Relaxed surfaces of LaTaO4 (P21/c)

Miller indices refer to the conventional cell with roughly a = 7.6 Å, b = 5.6 Å, c = 7.8 Å, beta = 101.5°. A slab's termination, or an adsorbate's site, needn't be the most stable one. Unless it was free, the lattice is the bulk crystal's, which may come from another functional.

A (012) slab (16 La, 64 O and 16 Ta atoms), relaxed in r2SCAN:
96
Lattice="7.6694 0 0 -1.5491 13.5323 0 0 0 28.6668" pbc="T T F"
O 5.132 12.239 8.031
O -0.155 1.508 8.437
O 6.347 8.323 8.609
O 3.386 2.648 8.842
O 3.477 7.596 8.774
O 1.635 5.013 8.883
Ta 6.373 0.157 9.127
O 0.704 12.015 9.165
O 4.639 5.123 9.34
La 6.411 10.683 9.294
Ta 5.14 7.105 9.394
La 7.113 3.805 9.498
La 2.074 0.869 9.595
O 2.993 13.084 9.639
La 1.26 7.315 9.68
Ta 3 4.134 9.852
O 6.903 6.108 10.063
Ta 2.202 11.338 10.241
O 1.157 9.715 10.257
O 5.999 13.011 10.373
O 5.865 1.765 10.505
O 1.381 3.046 10.573
O 3.904 10.433 10.588
O 5.02 7.804 11.123
O 2.646 5.885 11.269
O 3.781 3.285 11.654
O 6.259 10.478 11.677
O 6.632 3.9 11.879
O 1.931 0.64 11.995
O 1.823 11.777 11.988
Ta 5.416 2.43 12.215
O 0.666 7.52 12.155
Ta 4.626 9.487 12.32
La 6.399 6.213 12.512
La 5.551 12.826 12.727
O 4.7 0.589 12.806
O 2.977 8.525 12.771
La 0.53 9.78 12.855
La 1.323 2.901 12.95
Ta 2.309 6.616 12.97
O 7.029 1.614 13.226
Ta 1.445 13.392 13.375
O 1.054 5.251 13.508
O 5.862 8.537 13.453
O 4.301 10.834 13.621
O 3.91 5.881 13.778
O -0.127 12.184 13.767
O 5.08 3.28 14.144
O 2.589 1.316 14.523
O 6.248 5.944 14.9
O 2.21 12.247 14.889
O 1.82 7.294 15.046
O 0.258 9.591 15.214
O 5.066 12.877 15.158
Ta 4.676 4.736 15.292
O 0.641 2.982 15.441
La 6.346 1.694 15.717
Ta 3.811 11.512 15.697
La 5.591 8.348 15.812
O 2.969 4.006 15.861
La 0.57 5.302 15.94
O 3.144 9.602 15.896
La -0.279 11.915 16.155
Ta 1.494 8.641 16.347
Ta 2.253 2.165 16.452
O 5.455 10.608 16.512
O 5.739 3.955 16.672
O 4.297 6.351 16.678
O 1.038 0.696 16.788
O 3.888 1.311 17.013
O -0.139 7.65 16.99
O 3.474 12.243 17.398
O 1.1 10.324 17.544
O 6.289 1.55 18.094
O 2.216 7.695 18.079
O 1.805 2.83 18.162
O 0.121 5.117 18.293
Ta 3.918 6.789 18.426
O 4.963 8.413 18.41
O -0.783 12.02 18.604
Ta 4.669 0.462 18.814
O 3.128 5.044 19.027
La 4.86 10.812 18.987
La 5.596 3.727 19.072
La 0.556 0.791 19.169
Ta 0.981 11.023 19.273
O 1.481 13.005 19.327
La -0.291 7.445 19.373
Ta 1.297 4.439 19.54
O 5.416 6.112 19.502
O 4.284 1.947 19.825
O 4.486 13.114 19.784
O 2.643 10.531 19.892
O -0.226 9.805 20.058
O 0.155 3.088 20.23
O 0.989 5.889 20.635
